Relaxed surfaces of MgCr2O4 (Fd-3m)

Miller indices refer to the conventional cell with roughly a = 8.3 Å. A slab's termination, or an adsorbate's site, needn't be the most stable one. Unless it was free, the lattice is the bulk crystal's, which may come from another functional.

A (100) slab with O added as an adsorbate (16 Cr, 8 Mg and 33 O atoms, net moment 2 μB), relaxed in RPBE with the first 29 atoms held:
57
Lattice="8.4484 0 0 0 8.4484 0 0 0 22.8299" pbc="T T F"
O 6.217 4.179 6.834
O 8.424 6.381 6.834
O 4.303 2.274 6.871
O 1.89 8.286 6.871
O 6.414 0.044 7.1
Cr 6.199 2.133 7.107
O 8.227 2.068 7.1
Cr 4.191 4.178 7.117
Mg 8.367 4.219 7.126
O 2.084 4.356 7.128
O 4.109 6.204 7.128
Mg 6.275 6.342 7.126
Cr 2.002 6.382 7.117
Cr 8.443 8.427 7.107
Mg 3.097 1.056 7.856
O 8.267 0.054 9.023
O 6.374 2.058 9.023
O 4.054 4.328 9.03
O 2.139 6.232 9.03
Cr 6.222 0.054 9.121
Cr 8.419 2.058 9.121
O 1.98 2.167 9.193
O 0.061 4.052 9.162
Cr 2.044 4.2 9.155
Cr 4.149 6.36 9.155
O 6.132 6.508 9.162
O 4.213 8.394 9.193
Mg 5.209 3.203 10.165
Mg 0.984 7.358 10.165
O 0.002 2.175 11.143
O 6.205 8.395 11.131
Cr 4.201 0.049 11.198
Cr 1.999 2.065 11.2
O 1.919 4.058 11.16
Cr 8.381 4.265 11.157
Cr 6.331 6.362 11.178
O 4.301 6.515 11.173
O 2.162 0.061 11.294
O 4.049 2.059 11.311
O 6.372 4.329 11.298
O 8.282 6.227 11.274
Mg 7.319 1.048 12.421
O 3.992 0.032 13.236
O 2.192 2.063 13.228
Cr 4.224 2.134 13.221
Mg 2.064 4.229 13.176
Cr 6.231 4.183 13.203
O 8.366 4.438 13.176
O 6.343 6.209 13.189
Mg 4.191 6.353 13.2
Cr 1.983 8.42 13.193
O 6.129 2.275 13.431
O 0.069 8.199 13.351
O 4.215 4.192 13.481
O 1.94 6.389 13.493
Cr 8.39 6.355 13.666
O 8.158 6.212 15.22

A (100) slab with CO added as an adsorbate (1 C, 16 Cr, 8 Mg and 33 O atoms), relaxed in RPBE with the first 29 atoms held:
58
Lattice="8.4484 0 0 0 8.4484 0 0 0 22.8299" pbc="T T F"
O 6.217 4.179 6.834
O 8.424 6.381 6.834
O 4.303 2.274 6.871
O 1.89 8.286 6.871
O 6.414 0.044 7.1
Cr 6.199 2.133 7.107
O 8.227 2.068 7.1
Cr 4.191 4.178 7.117
Mg 8.367 4.219 7.126
O 2.084 4.356 7.128
O 4.109 6.204 7.128
Mg 6.275 6.342 7.126
Cr 2.002 6.382 7.117
Cr 8.443 8.427 7.107
Mg 3.097 1.056 7.856
O 8.267 0.054 9.023
O 6.374 2.058 9.023
O 4.054 4.328 9.03
O 2.139 6.232 9.03
Cr 6.222 0.054 9.121
Cr 8.419 2.058 9.121
O 1.98 2.167 9.193
O 0.061 4.052 9.162
Cr 2.044 4.2 9.155
Cr 4.149 6.36 9.155
O 6.132 6.508 9.162
O 4.213 8.394 9.193
Mg 5.209 3.203 10.165
Mg 0.984 7.358 10.165
O 8.438 2.166 11.134
O 6.19 8.389 11.131
Cr 4.166 0.05 11.213
Cr 1.998 2.039 11.209
O 1.909 4.044 11.165
Cr 8.376 4.196 11.168
Cr 6.264 6.358 11.168
O 4.28 6.504 11.167
O 4.042 2.055 11.303
O 6.366 4.325 11.297
O 8.272 6.221 11.282
O 2.129 0.044 11.354
Mg 7.314 1.051 12.44
O 4.028 0.05 13.23
O 2.208 2.086 13.232
Cr 4.239 2.148 13.213
Mg 2.054 4.222 13.196
Cr 6.239 4.182 13.21
O 8.34 4.355 13.198
O 6.313 6.203 13.197
Mg 4.147 6.337 13.192
Cr 8.426 6.379 13.188
Cr 2.012 0.019 13.366
O 0.079 8.272 13.393
O 6.13 2.274 13.452
O 4.213 4.178 13.493
O 1.994 6.363 13.487
C 1.955 0.141 15.394
O 1.873 0.236 16.535

A (100) slab with CO added as an adsorbate (1 C, 16 Cr, 8 Mg and 33 O atoms), relaxed in RPBE with the first 29 atoms held:
58
Lattice="8.4484 0 0 0 8.4484 0 0 0 22.8299" pbc="T T F"
O 6.217 4.179 6.834
O 8.424 6.381 6.834
O 4.303 2.274 6.871
O 1.89 8.286 6.871
O 6.414 0.044 7.1
Cr 6.199 2.133 7.107
O 8.227 2.068 7.1
Cr 4.191 4.178 7.117
Mg 8.367 4.219 7.126
O 2.084 4.356 7.128
O 4.109 6.204 7.128
Mg 6.275 6.342 7.126
Cr 2.002 6.382 7.117
Cr 8.443 8.427 7.107
Mg 3.097 1.056 7.856
O 8.267 0.054 9.023
O 6.374 2.058 9.023
O 4.054 4.328 9.03
O 2.139 6.232 9.03
Cr 6.222 0.054 9.121
Cr 8.419 2.058 9.121
O 1.98 2.167 9.193
O 0.061 4.052 9.162
Cr 2.044 4.2 9.155
Cr 4.149 6.36 9.155
O 6.132 6.508 9.162
O 4.213 8.394 9.193
Mg 5.209 3.203 10.165
Mg 0.984 7.358 10.165
O 8.438 2.168 11.136
O 6.204 8.394 11.138
Cr 4.194 0.05 11.21
Cr 1.999 2.06 11.207
O 1.909 4.054 11.163
Cr 8.374 4.202 11.172
Cr 6.263 6.36 11.176
O 4.285 6.508 11.184
O 2.149 0.056 11.304
O 4.043 2.058 11.302
O 6.366 4.329 11.296
O 8.277 6.232 11.293
Mg 7.322 1.058 12.466
O 4 0.063 13.228
O 2.191 2.075 13.227
Cr 4.218 2.144 13.216
Mg 2.059 4.23 13.19
Cr 6.229 4.174 13.207
O 8.339 4.358 13.199
O 6.325 6.203 13.2
Cr 8.421 6.383 13.205
Cr 1.97 8.43 13.217
Mg 4.165 6.364 13.276
O 6.118 2.273 13.46
O 4.205 4.169 13.494
O 1.983 6.388 13.495
O 0.076 8.29 13.46
C 4.532 6.705 15.756
O 4.821 6.992 16.819

A (100) slab with CO added as an adsorbate (1 C, 16 Cr, 8 Mg and 33 O atoms), relaxed in RPBE with the first 29 atoms held:
58
Lattice="8.4484 0 0 0 8.4484 0 0 0 22.8299" pbc="T T F"
O 6.217 4.179 6.834
O 8.424 6.381 6.834
O 4.303 2.274 6.871
O 1.89 8.286 6.871
O 6.414 0.044 7.1
Cr 6.199 2.133 7.107
O 8.227 2.068 7.1
Cr 4.191 4.178 7.117
Mg 8.367 4.219 7.126
O 2.084 4.356 7.128
O 4.109 6.204 7.128
Mg 6.275 6.342 7.126
Cr 2.002 6.382 7.117
Cr 8.443 8.427 7.107
Mg 3.097 1.056 7.856
O 8.267 0.054 9.023
O 6.374 2.058 9.023
O 4.054 4.328 9.03
O 2.139 6.232 9.03
Cr 6.222 0.054 9.121
Cr 8.419 2.058 9.121
O 1.98 2.167 9.193
O 0.061 4.052 9.162
Cr 2.044 4.2 9.155
Cr 4.149 6.36 9.155
O 6.132 6.508 9.162
O 4.213 8.394 9.193
Mg 5.209 3.203 10.165
Mg 0.984 7.358 10.165
O 8.437 2.167 11.137
O 6.203 8.393 11.137
Cr 4.193 0.053 11.209
Cr 1.999 2.059 11.209
O 1.908 4.053 11.168
Cr 8.373 4.201 11.175
Cr 6.268 6.36 11.175
O 4.284 6.508 11.167
O 2.149 0.054 11.308
O 4.044 2.058 11.308
O 6.364 4.329 11.299
O 8.277 6.232 11.299
Mg 7.32 1.057 12.472
O 4.001 0.043 13.23
O 2.191 2.068 13.229
Cr 4.216 2.134 13.224
Mg 2.048 4.219 13.204
Cr 6.225 4.177 13.212
O 8.335 4.357 13.202
O 6.306 6.203 13.202
Mg 4.144 6.341 13.203
Cr 8.415 6.382 13.213
Cr 1.974 8.425 13.224
O 6.114 2.274 13.46
O 4.2 4.179 13.495
O 1.992 6.382 13.498
O 0.077 8.286 13.459
O 4.15 1.625 16.99
C 4.71 1.194 17.885

A (100) slab (16 Cr, 8 Mg and 32 O atoms), relaxed in RPBE with the first 29 atoms held:
56
Lattice="8.4484 0 0 0 8.4484 0 0 0 22.8299" pbc="T T F"
O 6.217 4.179 6.834
O 8.424 6.381 6.834
O 4.303 2.274 6.871
O 1.89 8.286 6.871
O 6.414 0.044 7.1
Cr 6.199 2.133 7.107
O 8.227 2.068 7.1
Cr 4.191 4.178 7.117
Mg 8.367 4.219 7.126
O 2.084 4.356 7.128
O 4.109 6.204 7.128
Mg 6.275 6.342 7.126
Cr 2.002 6.382 7.117
Cr 8.443 8.427 7.107
Mg 3.097 1.056 7.856
O 8.267 0.054 9.023
O 6.374 2.058 9.023
O 4.054 4.328 9.03
O 2.139 6.232 9.03
Cr 6.222 0.054 9.121
Cr 8.419 2.058 9.121
O 1.98 2.167 9.193
O 0.061 4.052 9.162
Cr 2.044 4.2 9.155
Cr 4.149 6.36 9.155
O 6.132 6.508 9.162
O 4.213 8.394 9.193
Mg 5.209 3.203 10.165
Mg 0.984 7.358 10.165
O 8.438 2.167 11.137
O 6.204 8.393 11.137
Cr 4.194 0.053 11.209
Cr 2 2.059 11.209
O 1.909 4.053 11.168
Cr 8.374 4.2 11.175
Cr 6.269 6.359 11.175
O 4.285 6.507 11.168
O 2.15 0.054 11.307
O 4.044 2.057 11.307
O 6.365 4.328 11.299
O 8.278 6.232 11.299
Mg 7.321 1.056 12.471
O 4.003 0.043 13.23
O 2.192 2.069 13.23
Cr 4.219 2.135 13.223
Mg 2.049 4.217 13.205
Cr 6.227 4.178 13.213
O 8.336 4.357 13.202
O 6.307 6.203 13.202
Mg 4.146 6.344 13.205
Cr 8.417 6.383 13.213
Cr 1.976 8.426 13.223
O 6.116 2.274 13.458
O 4.202 4.178 13.498
O 1.993 6.383 13.498
O 0.079 8.286 13.457
